Relaxed structures from a DFT study of one added water molecule (whole or as two hydroxyls) in amorphous In-Zn oxide (In:Zn = 2:1)

They can include metastable forms and reference structures, such as a clean host or a free molecule. Learned potentials proposed many of the starting structures, and made any amorphous part.

A periodic cell (H2In48O97Zn24), relaxed in r2SCAN:
171
Lattice="13.0111 0 0 0 13.0111 0 0 0 13.0111" pbc="T T T"
H 9.376 0.079 0.044
O 4.885 6.239 0.162
O 8.2 6.571 0.238
In 1.8 9.635 0.166
O 7.943 2.729 0.279
In 12.066 7.988 0.267
Zn 1.658 6.374 0.354
O 5.671 8.928 0.404
O 4.156 3.582 0.495
In 11.933 4.048 0.54
O 11.069 2.006 0.687
In 2.086 3.093 0.884
In 2.092 12.827 0.917
O 12.728 5.999 0.981
O 6.683 11.382 0.987
Zn 6.006 2.961 1.053
O 2.674 7.988 1.129
O 0.069 12.733 1.232
Zn 6.678 0.225 1.312
O 9.929 4.507 1.341
O 3.126 11.078 1.304
In 6.431 7.116 1.377
Zn 5.03 10.452 1.424
O 0.264 9.407 1.565
O 10.505 11.016 1.559
O 6.435 4.823 1.821
O 2.213 5.074 1.838
O 10.696 7.97 1.795
In 9.295 2.494 1.907
In 9.186 9.421 1.88
In 9.459 6.356 2.033
O 2.441 1.452 2.15
O 0.213 3.278 2.114
In 4.26 5.251 2.098
O 8.379 0.603 2.267
In 12.381 1.356 2.441
O 5.9 1.576 2.631
In 12.377 11.036 2.582
O 7.993 7.824 2.702
Zn 1.513 8.274 2.717
Zn 0.428 5.251 2.786
O 4.992 7.044 2.932
Zn 9.528 12.25 2.967
O 5.069 10.256 3.336
Zn 3.022 11.145 3.328
In 4.009 1.855 3.438
O 10.73 2.338 3.528
O 11.35 12.652 3.525
O 8.259 3.357 3.678
Zn 6.629 4.53 3.702
O 8.917 10.498 3.689
O 1.062 11.698 3.789
O 4.634 3.935 3.887
O 0.775 6.926 3.885
O 2.529 9.335 3.968
O 9.9 6.098 4.073
In 6.953 10.388 4.117
In 7.379 1.438 4.226
O 3.685 12.866 4.205
O 12.064 9.337 4.257
In 4.492 8.47 4.357
O 12.25 4.821 4.454
O 13.008 1.481 4.611
In 10.206 4.066 4.598
In 11.725 7.159 4.678
Zn 8.248 7.298 4.739
O 2.575 2.385 4.905
O 8.98 0.397 5.043
In 10.977 0.927 5.146
O 6.576 12.189 5.14
In 1.726 0.388 5.167
In 0.688 3.41 5.18
O 7.047 5.728 5.17
O 6.861 8.614 5.269
In 0.966 10.185 5.287
Zn 10.635 9.839 5.484
O 6.436 2.443 5.845
In 1.84 6.771 5.765
O 3.925 7.145 5.85
O 9.917 7.971 5.908
In 4.55 11.908 5.876
In 3.939 3.784 5.95
O 4.66 9.873 6.131
O 2.011 4.771 6.154
O 2.364 11.627 6.221
O 9.466 3.405 6.463
In 7.491 4.213 6.559
Zn 5.764 6.623 6.632
O 12.723 6.944 6.612
O 1.667 8.698 6.58
In 8.164 12.21 6.573
O 9.792 10.991 6.704
O 12.429 10.288 6.778
O 12.576 3.387 6.959
Zn 6.385 9.356 7.019
O 11.077 0.701 7.214
O 1.399 0.935 7.224
O 5.159 4.888 7.288
O 4.083 2.343 7.442
In 3.492 8.74 7.593
Zn 0.047 8.661 7.681
O 5.063 12.711 7.698
In 5.997 1.689 7.847
In 12.575 5.234 7.752
O 7.66 6.139 7.773
In 9.424 7.209 7.771
In 11.389 11.703 7.87
O 7.299 10.715 7.976
O 7.957 0.607 8.065
O 5.432 8.071 8.109
In 12.74 1.698 8.197
In 2.153 12.211 8.233
In 9.405 2.174 8.307
O 10.655 5.688 8.41
O 7.473 3.292 8.514
O 2.612 6.9 8.556
Zn 3.903 5.416 8.728
O 2.997 10.393 8.808
Zn 2.901 2.176 8.854
O 0.134 12.242 9.022
Zn 8.722 10.221 9.259
In 6.113 11.949 9.308
O 9.615 8.503 9.43
O 11.181 2.321 9.471
In 7.045 5.104 9.537
O 1.076 2.447 9.633
O 0.109 8.882 9.562
O 10.391 11.39 9.669
O 0.048 5.571 9.801
O 2.86 0.382 9.85
O 5.815 1.045 9.975
O 3.431 3.866 9.997
O 5.259 6.011 10.096
Zn 5.365 7.95 10.066
In 1.684 7.457 10.336
Zn 11.375 8.681 10.333
In 10.927 5.481 10.438
Zn 9.155 12.707 10.38
O 8.942 1.609 10.542
O 7.716 11.459 10.584
In 1.421 4.221 10.678
O 8.724 5.734 10.671
Zn 3.356 10.446 10.667
In 12.901 11.163 10.741
O 6.974 8.697 10.78
Zn 1.294 1.054 10.989
O 3.58 8.516 10.993
O 4.991 11.421 11.112
In 4.319 0.448 11.413
In 7.091 1.976 11.37
O 6.592 4.013 11.377
In 10.872 1.807 11.54
In 8.701 7.761 11.488
O 12.58 0.286 11.622
O 10.852 7.246 11.63
In 4.497 4.789 11.703
O 2.434 5.798 11.656
O 1.763 11.125 11.747
O 10.625 3.979 11.804
O 11.733 9.924 11.895
O 0.83 7.997 12.165
In 6.818 10.323 12.16
O 9.899 12.797 12.295
O 2.603 1.149 12.438
O 0.628 3.357 12.389
In 8.488 4.603 12.527
H 12.629 0.132 12.61
Zn 10.292 10.928 12.636
Zn 4.114 7.916 12.75
O 5.785 1.125 12.794
O 8.809 9.545 12.771

A periodic cell (H2In48O97Zn24), relaxed in HSE06:
171
Lattice="13.0111 0 0 0 13.0111 0 0 0 13.0111" pbc="T T T"
H 9.386 0.085 0.019
O 4.884 6.245 0.169
O 8.195 6.56 0.247
In 1.775 9.641 0.175
O 7.941 2.76 0.282
In 12.071 7.964 0.267
Zn 1.665 6.375 0.356
O 5.688 8.926 0.429
O 4.15 3.606 0.474
In 11.953 4.033 0.517
O 11.065 2.011 0.67
In 2.104 3.112 0.89
O 6.597 11.438 0.902
In 2.113 12.854 0.943
Zn 5.993 2.977 1.05
O 12.733 5.98 0.968
O 2.654 8.007 1.129
Zn 6.677 0.259 1.295
O 9.945 4.512 1.315
O 3.093 11.088 1.317
O 0.098 12.762 1.257
In 6.431 7.107 1.389
Zn 5.015 10.461 1.424
O 0.243 9.417 1.566
O 10.527 10.982 1.557
O 6.406 4.829 1.844
O 2.224 5.072 1.844
O 10.686 7.95 1.759
In 9.303 2.511 1.892
In 9.189 9.391 1.87
In 9.471 6.338 2.038
O 2.498 1.484 2.133
O 0.216 3.263 2.085
In 4.26 5.255 2.103
O 8.384 0.631 2.239
In 12.369 1.372 2.441
In 12.384 11.059 2.573
O 5.9 1.584 2.655
O 8.014 7.778 2.704
Zn 1.482 8.282 2.723
Zn 0.426 5.231 2.78
O 4.982 7.047 2.932
Zn 9.515 12.244 2.906
O 5.052 10.244 3.332
Zn 3.006 11.14 3.342
In 4.015 1.844 3.469
O 10.724 2.335 3.525
O 11.331 12.661 3.488
O 8.808 10.529 3.567
O 8.277 3.379 3.661
Zn 6.619 4.53 3.721
O 1.032 11.683 3.822
O 4.621 3.922 3.9
O 0.772 6.905 3.882
O 2.509 9.332 3.972
O 9.949 6.087 4.069
In 6.911 10.38 4.147
In 7.402 1.481 4.211
O 3.671 12.858 4.228
In 4.461 8.472 4.343
O 12.081 9.286 4.291
O 12.269 4.775 4.455
O 13.005 1.474 4.607
In 10.219 4.057 4.602
In 11.745 7.13 4.69
Zn 8.254 7.299 4.744
O 2.572 2.36 4.925
O 8.959 0.428 5.044
In 10.968 0.894 5.119
In 1.712 0.379 5.186
In 0.694 3.39 5.209
O 7.065 5.725 5.185
O 6.563 12.156 5.173
O 6.865 8.617 5.283
In 0.958 10.171 5.302
Zn 10.705 9.777 5.581
In 1.841 6.755 5.744
O 6.472 2.455 5.849
O 3.912 7.158 5.835
O 9.915 7.939 5.946
In 4.538 11.907 5.896
In 3.936 3.781 5.953
O 2.034 4.766 6.114
O 4.645 9.875 6.122
O 2.348 11.627 6.234
O 9.472 3.437 6.472
In 7.496 4.225 6.575
Zn 5.752 6.628 6.618
O 12.736 6.906 6.605
O 1.667 8.673 6.564
O 9.822 11.051 6.634
In 8.164 12.221 6.562
O 12.427 10.267 6.808
O 12.611 3.404 6.992
Zn 6.368 9.373 7.024
O 11.122 0.697 7.171
O 1.383 0.915 7.236
O 5.149 4.898 7.269
O 4.105 2.357 7.448
In 3.483 8.732 7.582
Zn 0.07 8.629 7.684
O 5.099 12.719 7.688
In 6.01 1.692 7.837
In 12.556 5.238 7.778
O 7.665 6.127 7.798
In 9.413 7.196 7.802
In 11.386 11.717 7.863
O 7.313 10.725 7.968
O 7.977 0.619 8.05
O 5.418 8.079 8.102
In 12.741 1.705 8.196
In 2.125 12.197 8.245
In 9.397 2.18 8.293
O 10.656 5.702 8.444
O 7.477 3.298 8.516
O 2.626 6.914 8.579
Zn 3.915 5.423 8.731
O 2.981 10.384 8.788
Zn 2.912 2.173 8.856
O 0.123 12.209 9.033
Zn 8.72 10.224 9.268
In 6.126 11.959 9.299
O 9.609 8.501 9.436
O 11.155 2.239 9.458
O 1.076 2.452 9.63
In 7.06 5.101 9.552
O 0.114 8.785 9.556
O 10.357 11.414 9.626
O 2.865 0.379 9.837
O 0.032 5.529 9.812
O 5.829 1.046 9.967
O 3.428 3.88 10.006
O 5.278 6.005 10.097
Zn 5.365 7.945 10.06
Zn 11.382 8.689 10.333
In 1.706 7.472 10.354
Zn 9.13 12.716 10.373
In 10.935 5.507 10.462
O 8.921 1.619 10.564
Zn 3.347 10.44 10.647
O 7.703 11.452 10.585
In 1.431 4.226 10.674
O 8.732 5.736 10.689
O 6.973 8.685 10.803
In 12.898 11.219 10.783
Zn 1.318 1.083 10.998
O 3.589 8.521 11.011
O 4.983 11.426 11.067
In 4.335 0.437 11.395
In 7.077 2.001 11.366
O 6.595 4.026 11.378
In 10.851 1.807 11.532
In 8.694 7.759 11.51
O 12.596 0.31 11.638
O 2.429 5.809 11.649
O 10.842 7.261 11.64
In 4.496 4.812 11.702
O 1.756 11.092 11.738
O 10.655 3.976 11.785
O 11.729 9.952 11.862
O 0.82 8.004 12.176
In 6.805 10.318 12.153
O 9.908 12.791 12.28
O 2.634 1.106 12.432
O 0.673 3.36 12.389
In 8.498 4.61 12.526
H 12.647 0.168 12.621
Zn 10.28 10.917 12.643
O 5.777 1.165 12.774
Zn 4.12 7.932 12.78
O 8.791 9.544 12.783

A periodic cell (H2In48O97Zn24), relaxed in r2SCAN:
171
Lattice="13.0111 0 0 0 13.0111 0 0 0 13.0111" pbc="T T T"
O 4.929 6.228 0.155
O 8.177 6.552 0.283
In 12.111 8.105 0.262
In 1.888 9.623 0.263
O 7.868 2.767 0.416
Zn 1.642 6.358 0.365
O 5.608 8.964 0.409
O 4.152 3.566 0.503
In 11.91 4.049 0.635
O 11.017 1.996 0.763
In 2.02 12.795 0.821
In 2.07 3.058 0.899
O 12.744 6.022 0.966
O 2.724 7.916 1.146
O 6.62 11.405 1.083
Zn 5.978 3.007 1.152
O 0.042 12.592 1.313
Zn 6.628 0.25 1.423
O 9.912 4.507 1.411
In 6.425 7.162 1.421
O 10.838 10.856 1.412
O 3.09 11.105 1.405
Zn 4.971 10.454 1.486
O 0.358 9.346 1.638
In 9.306 9.421 1.697
O 2.212 5.04 1.839
O 10.763 7.928 1.825
O 6.382 4.883 1.893
In 9.263 2.469 1.981
O 2.436 1.383 2.107
In 4.235 5.311 2.12
In 9.449 6.377 2.077
O 0.215 3.238 2.184
Zn 9.628 12.221 2.355
O 8.315 0.612 2.514
In 12.33 1.327 2.475
O 5.861 1.619 2.695
O 8.017 7.875 2.689
Zn 0.45 5.263 2.776
Zn 1.624 8.239 2.771
In 12.421 10.914 2.753
O 4.96 7.126 2.952
In 3.945 1.867 3.434
O 5.039 10.38 3.423
O 8.928 10.627 3.353
Zn 2.984 11.195 3.403
O 11.243 12.63 3.397
O 10.653 2.272 3.625
O 8.194 3.413 3.739
Zn 6.573 4.593 3.766
O 4.566 3.966 3.899
O 0.824 6.905 3.9
In 7.023 10.551 3.91
O 1.019 11.683 3.95
O 2.555 9.354 4.047
O 9.875 6.152 4.129
In 7.344 1.484 4.34
O 12.109 9.289 4.313
O 3.661 12.907 4.283
O 12.215 4.83 4.377
In 4.569 8.552 4.433
In 10.175 4.073 4.584
In 11.741 7.133 4.614
O 12.921 1.402 4.652
Zn 8.188 7.42 4.725
O 2.489 2.387 4.882
In 10.842 0.64 5.13
In 0.588 3.385 5.133
O 6.704 12.285 5.11
O 6.956 5.869 5.203
O 6.824 8.827 5.166
In 1.679 0.409 5.253
In 1.008 10.154 5.404
Zn 10.672 9.823 5.552
O 8.866 1.071 5.769
In 1.852 6.756 5.779
O 6.303 2.542 5.897
In 3.862 3.777 5.94
O 3.916 7.207 5.886
In 4.629 11.97 5.877
O 9.796 8.089 5.965
O 1.947 4.752 6.132
O 10.038 11.51 6.146
O 4.595 9.958 6.286
O 2.399 11.656 6.304
O 9.463 3.809 6.516
In 7.412 4.309 6.552
O 12.671 6.903 6.566
Zn 5.677 6.624 6.708
O 1.629 8.647 6.677
In 8.173 12.253 6.67
O 12.362 10.191 6.829
O 12.515 3.432 6.942
Zn 6.367 9.397 6.984
O 11.175 0.696 7.217
O 1.331 0.973 7.307
O 5.11 4.851 7.295
O 3.919 2.348 7.457
O 5.315 12.812 7.641
Zn 12.945 8.535 7.686
In 3.443 8.741 7.69
In 9.412 2.137 7.847
In 12.537 5.247 7.791
O 7.612 6.126 7.845
In 9.384 7.191 7.787
In 5.85 1.869 7.922
In 11.408 11.697 7.876
O 7.356 10.712 7.951
O 5.424 8.106 8.111
In 12.64 1.796 8.227
In 2.086 12.22 8.263
O 8.206 0.418 8.43
O 7.477 3.215 8.463
O 10.693 5.803 8.515
O 2.633 6.845 8.576
Zn 3.897 5.339 8.777
Zn 2.724 2.137 8.86
O 2.567 10.269 9.018
O 0.135 12.071 9.08
In 6.278 12.115 9.338
O 10.904 2.362 9.358
O 9.507 8.419 9.488
Zn 8.432 10.025 9.463
O 10.237 11.119 9.458
In 7.124 5.016 9.586
O 12.958 8.676 9.573
O 0.938 2.393 9.734
O 2.816 0.359 9.848
O 0.093 5.554 9.841
O 5.818 1.149 10.015
O 3.399 3.806 10.033
Zn 9.242 12.673 9.996
O 5.307 5.933 10.104
Zn 5.415 7.875 10.057
In 1.663 7.336 10.345
Zn 11.098 9.106 10.432
In 0.473 10.564 10.446
In 10.969 5.664 10.54
O 8.741 5.737 10.747
O 6.97 8.783 10.715
Zn 3.54 10.386 10.685
O 7.753 11.513 10.684
In 1.408 4.155 10.752
O 3.643 8.45 10.941
Zn 1.067 0.839 11.001
O 5.04 11.494 11.05
O 9.06 1.135 11.232
In 4.268 0.504 11.406
O 6.662 3.929 11.383
In 7.153 1.881 11.507
In 11.009 1.947 11.476
In 8.643 7.759 11.548
O 12.306 0.332 11.568
In 4.523 4.744 11.727
O 2.443 5.758 11.688
O 10.836 7.432 11.686
O 10.674 4.055 11.834
O 1.97 11.11 11.834
O 11.983 10.16 11.865
O 0.902 8.071 12.146
In 6.771 10.371 12.21
H 9.205 0.076 12.32
O 2.494 1.154 12.37
O 0.575 3.382 12.466
In 8.504 4.588 12.588
Zn 4.119 7.873 12.714
O 8.686 9.529 12.745
H 9.221 11.499 12.661
O 5.743 1.069 12.833
Zn 11.688 11.904 12.842
O 9.558 12.373 12.944

A periodic cell (H2In48O97Zn24), relaxed in HSE06:
171
Lattice="13.0111 0 0 0 13.0111 0 0 0 13.0111" pbc="T T T"
O 4.923 6.23 0.169
O 8.168 6.547 0.288
In 12.118 8.036 0.288
In 1.836 9.627 0.257
O 7.867 2.788 0.418
Zn 1.654 6.35 0.376
O 5.632 8.958 0.428
O 4.14 3.587 0.485
In 11.921 4.025 0.61
O 11.01 1.994 0.759
In 2.084 3.079 0.907
In 2.025 12.821 0.881
O 12.746 5.992 0.98
O 6.552 11.458 0.972
Zn 5.96 3.009 1.145
O 2.698 7.945 1.138
O 0.048 12.609 1.334
Zn 6.628 0.274 1.405
O 9.923 4.518 1.382
In 6.425 7.156 1.431
O 10.826 10.868 1.436
O 3.058 11.106 1.396
Zn 4.968 10.471 1.464
O 0.329 9.345 1.641
In 9.3 9.417 1.679
O 10.736 7.927 1.792
O 6.36 4.88 1.911
O 2.225 5.042 1.859
In 9.267 2.486 1.967
O 2.474 1.423 2.11
O 0.211 3.224 2.147
In 4.241 5.309 2.13
In 9.457 6.369 2.079
Zn 9.612 12.227 2.373
O 8.315 0.641 2.498
In 12.319 1.339 2.473
O 5.859 1.622 2.716
O 8.033 7.837 2.695
Zn 0.45 5.231 2.786
Zn 1.605 8.249 2.774
In 12.409 10.918 2.761
O 4.953 7.124 2.949
O 8.842 10.635 3.279
O 5.044 10.366 3.397
Zn 2.983 11.186 3.403
O 11.24 12.642 3.398
In 3.954 1.863 3.465
O 10.658 2.286 3.612
O 8.218 3.425 3.724
Zn 6.573 4.58 3.779
O 4.564 3.952 3.92
O 0.824 6.895 3.906
O 2.547 9.356 4.045
In 6.996 10.539 3.965
O 1.001 11.671 3.959
O 9.944 6.147 4.116
In 7.369 1.509 4.329
O 12.102 9.267 4.324
O 3.656 12.897 4.292
O 12.25 4.789 4.406
In 4.554 8.557 4.412
O 12.935 1.413 4.646
In 10.193 4.074 4.58
In 11.777 7.116 4.632
Zn 8.194 7.415 4.733
O 2.502 2.367 4.915
In 10.856 0.661 5.112
O 6.697 12.268 5.137
In 0.611 3.37 5.192
O 6.983 5.854 5.216
O 6.812 8.813 5.173
In 1.673 0.403 5.263
In 1.009 10.155 5.408
Zn 10.685 9.781 5.601
O 8.884 1.048 5.728
In 1.861 6.749 5.77
O 6.354 2.539 5.909
O 3.909 7.224 5.867
In 4.618 11.977 5.891
In 3.874 3.771 5.957
O 9.764 8.069 6.005
O 1.98 4.757 6.114
O 10.034 11.486 6.138
O 4.594 9.966 6.252
O 2.38 11.665 6.304
O 9.467 3.791 6.499
In 7.422 4.315 6.577
O 12.682 6.895 6.582
Zn 5.67 6.629 6.685
O 1.637 8.637 6.652
In 8.19 12.252 6.659
O 12.369 10.186 6.834
O 12.559 3.445 6.998
Zn 6.355 9.414 6.986
O 11.199 0.705 7.177
O 1.336 0.974 7.313
O 5.105 4.872 7.282
O 3.967 2.371 7.486
Zn 12.986 8.544 7.698
In 3.449 8.749 7.662
O 5.284 12.808 7.651
In 9.42 2.138 7.821
In 12.523 5.261 7.814
In 9.373 7.194 7.826
In 11.411 11.713 7.839
In 5.888 1.846 7.922
O 7.626 6.116 7.871
O 7.358 10.728 7.941
O 5.417 8.111 8.095
In 12.65 1.783 8.24
In 2.098 12.225 8.269
O 8.17 0.469 8.369
O 7.48 3.23 8.469
O 10.688 5.813 8.535
O 2.638 6.874 8.597
Zn 3.903 5.353 8.778
Zn 2.747 2.141 8.873
O 2.652 10.289 8.949
O 0.138 12.068 9.044
O 10.888 2.287 9.347
In 6.242 12.088 9.33
Zn 8.501 10.078 9.439
O 10.211 11.22 9.395
O 9.526 8.438 9.508
In 7.125 5.014 9.6
O 13.004 8.706 9.587
O 0.94 2.402 9.738
O 0.073 5.542 9.848
O 2.822 0.367 9.85
O 5.832 1.128 10.015
O 3.386 3.833 10.041
Zn 5.407 7.874 10.044
Zn 9.181 12.73 9.953
O 5.315 5.928 10.109
In 1.705 7.368 10.373
In 10.961 5.63 10.549
Zn 11.161 8.978 10.468
In 0.39 10.628 10.462
In 1.406 4.173 10.742
O 6.964 8.755 10.733
Zn 3.505 10.381 10.67
O 7.733 11.508 10.652
O 8.742 5.73 10.762
Zn 1.079 0.88 11.033
O 3.642 8.451 10.965
O 5.02 11.488 11.028
O 9.028 1.142 11.244
In 4.277 0.486 11.405
O 6.661 3.937 11.386
In 7.134 1.9 11.507
In 10.981 1.914 11.47
O 12.31 0.335 11.574
In 8.632 7.754 11.557
In 4.512 4.768 11.729
O 2.437 5.77 11.686
O 10.835 7.381 11.706
O 10.691 4.019 11.817
O 1.934 11.056 11.797
O 11.942 10.161 11.856
O 0.872 8.05 12.16
In 6.769 10.356 12.184
H 9.189 0.045 12.301
O 2.514 1.097 12.389
O 0.619 3.394 12.464
In 8.495 4.595 12.594
H 9.218 11.473 12.637
Zn 4.127 7.89 12.748
O 8.677 9.522 12.742
O 5.724 1.12 12.826
Zn 11.667 11.904 12.856
O 9.552 12.347 12.91
